Relaxed surfaces of Lu2Ca4O7 (P-1)

Miller indices refer to the conventional cell with roughly a = 5.8 Å, b = 5.8 Å, c = 5.8 Å, alpha = 99.6°, beta = 99.6°, gamma = 99.6°. A slab's termination, or an adsorbate's site, needn't be the most stable one. Unless it was free, the lattice is the bulk crystal's, which may come from another functional.

A (12-1) slab with F added as an adsorbate (16 Ca, 1 F, 8 Lu and 28 O atoms, net moment 0.8 μB), relaxed in r2SCAN with the first 26 atoms held:
53
Lattice="7.6282 0 0 1.5231 10.32 0 0 0 22.6827" pbc="T T F"
O 2.232 0.652 6.258
Ca 6.121 4.684 6.432
Ca 9.034 10.279 6.489
Ca 4.439 1.619 6.55
O 6.8 2.252 6.648
Ca 1.455 2.874 6.636
O 3.653 3.85 6.6
O 0.845 5.079 6.616
O 4.918 6.691 6.587
O 2.476 8.184 6.613
Lu 2.837 5.981 6.664
Lu 4.541 8.932 6.653
O 6.6 9.796 6.743
O 6.028 4.441 8.662
O 7.255 0.085 8.84
O 4.617 8.861 8.803
O 4.714 1.601 8.932
Lu 6.803 2.342 8.896
Ca 3.721 3.719 8.929
Ca 8.189 5.329 8.9
O 2.922 5.985 8.861
Ca 5.293 6.643 8.94
Ca 2.129 8.298 8.855
Lu 6.719 9.674 8.882
O 1.27 3.132 9.028
O 7.439 7.584 9.1
O 2.23 8.139 11.083
O 6.877 2.271 11.159
O 3.422 3.804 11.248
Ca 4.408 9.106 11.23
O 6.727 9.739 11.191
Ca 7.532 0.052 11.304
Ca 4.442 1.635 11.271
Lu 1.342 3.05 11.292
O 0.89 5.331 11.349
Lu 2.943 6.057 11.29
Ca 7.521 7.493 11.341
O 5.044 6.859 11.383
O 2.095 0.966 11.548
O 3.076 5.938 13.438
O 1.333 3.159 13.536
Lu 5.121 6.801 13.529
O 4.754 9.017 13.542
O 7.299 0.336 13.566
O 4.48 1.581 13.568
Ca 6.677 2.531 13.577
Ca 3.691 3.778 13.627
O 7.174 7.526 13.582
Ca 8.267 5.462 13.697
Ca 2.059 0.729 13.787
O 5.91 4.761 13.875
Lu 6.833 9.75 13.892
F 6.68 9.844 15.887

A (12-1) slab with F added as an adsorbate (16 Ca, 1 F, 8 Lu and 28 O atoms, net moment 0.9 μB), relaxed in r2SCAN with the first 26 atoms held:
53
Lattice="7.6282 0 0 1.5231 10.32 0 0 0 22.6827" pbc="T T F"
O 2.232 0.652 6.258
Ca 6.121 4.684 6.432
Ca 9.034 10.279 6.489
Ca 4.439 1.619 6.55
O 6.8 2.252 6.648
Ca 1.455 2.874 6.636
O 3.653 3.85 6.6
O 0.845 5.079 6.616
O 4.918 6.691 6.587
O 2.476 8.184 6.613
Lu 2.837 5.981 6.664
Lu 4.541 8.932 6.653
O 6.6 9.796 6.743
O 6.028 4.441 8.662
O 7.255 0.085 8.84
O 4.617 8.861 8.803
O 4.714 1.601 8.932
Lu 6.803 2.342 8.896
Ca 3.721 3.719 8.929
Ca 8.189 5.329 8.9
O 2.922 5.985 8.861
Ca 5.293 6.643 8.94
Ca 2.129 8.298 8.855
Lu 6.719 9.674 8.882
O 1.27 3.132 9.028
O 7.439 7.584 9.1
O 6.88 2.264 11.128
O 2.242 8.135 11.094
O 3.414 3.806 11.21
Ca 7.609 0.083 11.302
Ca 4.417 1.716 11.252
Lu 1.351 3.063 11.286
O 0.893 5.342 11.333
Lu 2.967 6.002 11.33
Ca 7.551 7.435 11.33
Ca 4.372 9.088 11.284
O 6.75 9.727 11.326
O 5.051 6.851 11.406
O 2.12 0.977 11.585
O 1.22 3.237 13.43
O 4.586 1.521 13.482
Ca 6.661 2.567 13.529
O 3.078 5.881 13.481
Lu 6.834 9.772 13.523
O 7.279 0.314 13.584
Lu 5.125 6.73 13.551
O 7.169 7.542 13.576
O 4.787 9.013 13.636
Ca 8.269 5.449 13.713
Ca 2.063 0.833 13.951
Ca 3.587 3.661 13.979
O 5.909 4.759 13.963
F 2.776 2.245 15.497

A (12-1) slab with F added as an adsorbate (16 Ca, 1 F, 8 Lu and 28 O atoms, net moment 1 μB), relaxed in r2SCAN with the first 26 atoms held:
53
Lattice="7.6282 0 0 1.5231 10.32 0 0 0 22.6827" pbc="T T F"
O 2.232 0.652 6.258
Ca 6.121 4.684 6.432
Ca 9.034 10.279 6.489
Ca 4.439 1.619 6.55
O 6.8 2.252 6.648
Ca 1.455 2.874 6.636
O 3.653 3.85 6.6
O 0.845 5.079 6.616
O 4.918 6.691 6.587
O 2.476 8.184 6.613
Lu 2.837 5.981 6.664
Lu 4.541 8.932 6.653
O 6.6 9.796 6.743
O 6.028 4.441 8.662
O 7.255 0.085 8.84
O 4.617 8.861 8.803
O 4.714 1.601 8.932
Lu 6.803 2.342 8.896
Ca 3.721 3.719 8.929
Ca 8.189 5.329 8.9
O 2.922 5.985 8.861
Ca 5.293 6.643 8.94
Ca 2.129 8.298 8.855
Lu 6.719 9.674 8.882
O 1.27 3.132 9.028
O 7.439 7.584 9.1
O 2.228 8.147 11.074
O 6.892 2.255 11.167
O 3.438 3.806 11.248
Ca 4.381 9.086 11.237
Ca 7.599 0.054 11.273
Ca 4.438 1.709 11.279
Lu 1.363 3.072 11.29
O 0.892 5.319 11.323
Lu 2.975 6.059 11.259
Ca 7.487 7.4 11.337
O 6.75 9.735 11.337
O 5.04 6.888 11.393
O 2.132 0.971 11.536
O 6.025 4.693 13.393
O 2.999 5.963 13.365
Ca 6.752 2.422 13.528
Lu 6.843 9.724 13.526
O 7.327 0.274 13.564
O 4.526 1.567 13.612
O 1.368 3.163 13.555
Lu 5.045 6.859 13.634
O 7.153 7.524 13.603
O 4.742 9.045 13.611
Ca 3.701 3.847 13.734
Ca 8.382 5.511 13.657
Ca 2.062 0.729 13.762
F 4.882 5.366 15.271

A (12-1) slab (16 Ca, 8 Lu and 28 O atoms), relaxed in r2SCAN with the first 26 atoms held:
52
Lattice="7.6282 0 0 1.5231 10.32 0 0 0 22.6827" pbc="T T F"
O 2.232 0.652 6.258
Ca 6.121 4.684 6.432
Ca 9.034 10.279 6.489
Ca 4.439 1.619 6.55
O 6.8 2.252 6.648
Ca 1.455 2.874 6.636
O 3.653 3.85 6.6
O 0.845 5.079 6.616
O 4.918 6.691 6.587
O 2.476 8.184 6.613
Lu 2.837 5.981 6.664
Lu 4.541 8.932 6.653
O 6.6 9.796 6.743
O 6.028 4.441 8.662
O 7.255 0.085 8.84
O 4.617 8.861 8.803
O 4.714 1.601 8.932
Lu 6.803 2.342 8.896
Ca 3.721 3.719 8.929
Ca 8.189 5.329 8.9
O 2.922 5.985 8.861
Ca 5.293 6.643 8.94
Ca 2.129 8.298 8.855
Lu 6.719 9.674 8.882
O 1.27 3.132 9.028
O 7.439 7.584 9.1
O 2.231 8.138 11.084
O 6.876 2.271 11.158
Ca 4.378 9.079 11.245
Ca 7.586 0.073 11.285
Ca 4.427 1.684 11.256
Lu 1.345 3.061 11.288
O 3.433 3.802 11.252
O 0.892 5.317 11.344
Lu 2.952 6.049 11.302
Ca 7.54 7.425 11.329
O 6.749 9.737 11.324
O 5.054 6.86 11.382
O 2.119 0.961 11.522
O 3.069 5.928 13.441
Ca 6.692 2.528 13.549
O 1.348 3.151 13.537
Lu 5.129 6.791 13.532
Lu 6.834 9.741 13.52
O 7.302 0.325 13.57
O 4.493 1.553 13.585
Ca 3.706 3.783 13.636
O 7.195 7.54 13.572
O 4.752 9.03 13.598
Ca 8.266 5.446 13.695
Ca 2.027 0.72 13.753
O 5.915 4.752 13.93
